Relaxed structures: P63/mmc MoTe2(0001) on P42/mnm MgF2(100)

5 cells of MoTe2(0001) on 4 of MgF2(100), with [1-100] along [001]; the film is strained by +3.5% and −1.4% in the plane and −0.7% along its normal. The learned potential PET-MAD placed the film on the substrate, for up to three pairs of terminations. DFT then relaxed up to 6 Å on each side of the interface, with the rest of the substrate held and the rest of the film rigid, and the same atoms of each slab alone.

The interface (64 F, 32 Mg, 20 Mo and 40 Te atoms), relaxed in r2SCAN+rVV10:
156
Lattice="-6.0533 0 0 -3.0267 -9.1727 0 0 0 60.48" pbc="T T F"
F -6.054 -7.535 7.408
F -3.028 -7.535 7.408
F -6.054 -2.948 7.408
F -3.028 -2.948 7.408
Mg -7.567 -6.936 8.39
Mg -4.541 -6.936 8.39
Mg -4.541 -2.35 8.39
Mg -1.514 -2.35 8.39
F -6.054 -5.865 9.237
F -3.027 -5.865 9.237
F -6.054 -1.279 9.237
F -3.027 -1.279 9.237
F -7.567 -8.22 9.85
F -4.541 -8.22 9.85
F -4.541 -3.634 9.85
F -1.514 -3.634 9.85
Mg -6.054 -9.17 10.728
Mg -3.027 -9.17 10.728
Mg -6.054 -4.583 10.728
Mg -3.027 -4.583 10.728
F -7.567 -5.513 11.616
F -4.54 -5.513 11.616
F -4.54 -0.927 11.616
F -1.514 -0.927 11.616
F -6.053 -7.798 12.137
F -3.027 -7.798 12.137
F -6.053 -3.212 12.137
F -3.027 -3.212 12.137
Mg -7.567 -6.88 13.038
Mg -4.54 -6.88 13.038
Mg -4.54 -2.293 13.038
Mg -1.513 -2.293 13.038
F -6.053 -5.975 13.942
F -3.027 -5.975 13.942
F -6.053 -1.388 13.942
F -3.027 -1.388 13.942
F -7.567 -8.268 14.426
F -4.54 -8.268 14.426
F -4.54 -3.682 14.426
F -1.513 -3.682 14.426
Mg -6.053 -4.586 15.331
Mg -3.027 -4.586 15.331
Mg -3.027 0 15.331
Mg 0 0 15.331
F -7.567 -5.491 16.236
F -4.54 -5.491 16.236
F -4.54 -0.905 16.236
F -1.513 -0.905 16.236
F -6.053 -7.784 16.719
F -3.027 -7.784 16.719
F -6.053 -3.198 16.719
F -3.027 -3.198 16.719
Mg -7.567 -6.88 17.624
Mg -4.54 -6.88 17.624
Mg -4.54 -2.293 17.624
Mg -1.513 -2.293 17.624
F -6.053 -5.975 18.529
F -3.027 -5.975 18.529
F -6.053 -1.388 18.529
F -3.027 -1.388 18.529
F -7.567 -8.268 19.012
F -4.54 -8.268 19.012
F -4.54 -3.682 19.012
F -1.513 -3.682 19.012
Mg -6.053 -4.586 19.917
Mg -3.027 -4.586 19.917
Mg -3.027 0 19.917
Mg 0 0 19.917
F -7.566 -5.515 20.806
F -4.541 -5.515 20.806
F -4.54 -0.929 20.805
F -1.513 -0.929 20.805
F -6.054 -7.814 21.356
F -3.027 -7.813 21.354
F -6.054 -3.226 21.353
F -3.027 -3.227 21.354
Mg -7.567 -6.87 22.241
Mg -4.541 -6.87 22.242
Mg -4.54 -2.284 22.239
Mg -1.514 -2.283 22.239
F -6.054 -5.905 23.09
F -3.027 -5.903 23.082
F -6.054 -1.319 23.084
F -3.028 -1.315 23.082
F -7.572 -8.139 23.745
F -4.537 -8.138 23.746
F -4.542 -3.551 23.743
F -1.514 -3.552 23.742
Mg -6.055 -4.636 24.571
Mg -3.028 -4.638 24.556
Mg -6.055 -0.062 24.565
Mg -3.028 -0.047 24.562
F -7.572 -5.318 25.486
F -4.538 -5.321 25.484
F -4.534 -0.74 25.484
F -1.522 -0.745 25.479
Te -6.058 -7.774 28.382
Te -3.029 -5.948 28.405
Te -6.056 -4.092 28.396
Te -3.03 -2.278 28.384
Te -6.057 -0.425 28.415
Mo -8.091 -7.769 30.181
Mo -5.073 -5.941 30.166
Mo -2.046 -4.102 30.171
Mo -5.064 -2.267 30.173
Mo -2.052 -0.437 30.169
Te -6.055 -4.104 31.948
Te -6.051 -7.773 31.954
Te -3.033 -5.936 31.954
Te -3.028 -2.27 31.954
Te -6.059 -0.435 31.952
Te -8.126 -7.77 35.442
Te -5.099 -5.935 35.442
Te -2.073 -4.101 35.442
Te -5.099 -2.266 35.442
Te -2.073 -0.431 35.442
Mo -6.088 -7.77 37.228
Mo -3.061 -5.936 37.228
Mo -6.088 -4.101 37.228
Mo -3.061 -2.267 37.228
Mo -6.088 -0.432 37.228
Te -8.126 -7.772 39.014
Te -5.099 -5.938 39.014
Te -2.072 -4.103 39.014
Te -5.099 -2.268 39.014
Te -2.072 -0.434 39.014
Te -6.08 -7.771 42.518
Te -3.054 -5.937 42.518
Te -6.08 -4.102 42.518
Te -3.054 -2.268 42.518
Te -6.08 -0.433 42.518
Mo -8.12 -7.771 44.303
Mo -5.093 -5.936 44.303
Mo -2.066 -4.102 44.303
Mo -5.093 -2.267 44.303
Mo -2.066 -0.433 44.303
Te -6.08 -7.772 46.086
Te -3.053 -5.937 46.086
Te -6.08 -4.103 46.086
Te -3.053 -2.268 46.086
Te -6.08 -0.434 46.086
Te -8.126 -7.764 49.481
Te -5.099 -5.93 49.481
Te -2.072 -4.096 49.481
Te -5.099 -2.261 49.481
Te -2.072 -0.426 49.481
Mo -6.087 -7.764 51.262
Mo -3.06 -5.93 51.262
Mo -6.087 -4.095 51.262
Mo -3.06 -2.261 51.262
Mo -6.087 -0.426 51.262
Te -8.125 -7.768 53.041
Te -5.098 -5.933 53.041
Te -2.071 -4.098 53.041
Te -5.098 -2.264 53.041
Te -2.071 -0.429 53.041

The strained slab of P63/mmc MoTe2(0001) alone (20 Mo and 40 Te atoms), relaxed in r2SCAN+rVV10:
60
Lattice="-6.0533 0 0 -3.0267 -9.1727 0 0 0 38.4" pbc="T T F"
Te -6.052 -7.764 6.883
Te -3.025 -5.93 6.883
Te -6.053 -4.096 6.884
Te -3.026 -2.261 6.883
Te -6.052 -0.426 6.884
Mo -8.093 -7.763 8.661
Mo -5.067 -5.929 8.662
Mo -2.04 -4.094 8.662
Mo -5.067 -2.26 8.662
Mo -2.04 -0.425 8.662
Te -6.052 -7.764 10.443
Te -3.025 -5.93 10.443
Te -6.052 -4.096 10.443
Te -3.026 -2.26 10.443
Te -6.052 -0.425 10.443
Te -8.136 -7.757 13.918
Te -5.109 -5.923 13.918
Te -2.082 -4.088 13.918
Te -5.109 -2.253 13.918
Te -2.082 -0.419 13.918
Mo -6.097 -7.758 15.703
Mo -3.07 -5.923 15.703
Mo -6.097 -4.089 15.703
Mo -3.07 -2.254 15.703
Mo -6.097 -0.419 15.703
Te -8.135 -7.759 17.49
Te -5.108 -5.925 17.49
Te -2.081 -4.09 17.49
Te -5.108 -2.256 17.49
Te -2.081 -0.421 17.49
Te -6.09 -7.759 20.994
Te -3.063 -5.924 20.994
Te -6.09 -4.09 20.994
Te -3.063 -2.255 20.994
Te -6.09 -0.421 20.994
Mo -8.129 -7.758 22.778
Mo -5.102 -5.924 22.778
Mo -2.075 -4.089 22.778
Mo -5.102 -2.255 22.778
Mo -2.075 -0.42 22.778
Te -6.089 -7.759 24.561
Te -3.062 -5.925 24.561
Te -6.089 -4.09 24.561
Te -3.062 -2.256 24.561
Te -6.089 -0.421 24.561
Te -8.135 -7.752 27.956
Te -5.108 -5.917 27.956
Te -2.082 -4.083 27.956
Te -5.108 -2.248 27.956
Te -2.082 -0.414 27.956
Mo -6.096 -7.752 29.737
Mo -3.069 -5.917 29.737
Mo -6.096 -4.083 29.737
Mo -3.069 -2.248 29.737
Mo -6.096 -0.414 29.737
Te -8.134 -7.755 31.517
Te -5.107 -5.92 31.517
Te -2.08 -4.086 31.517
Te -5.107 -2.251 31.517
Te -2.08 -0.417 31.517
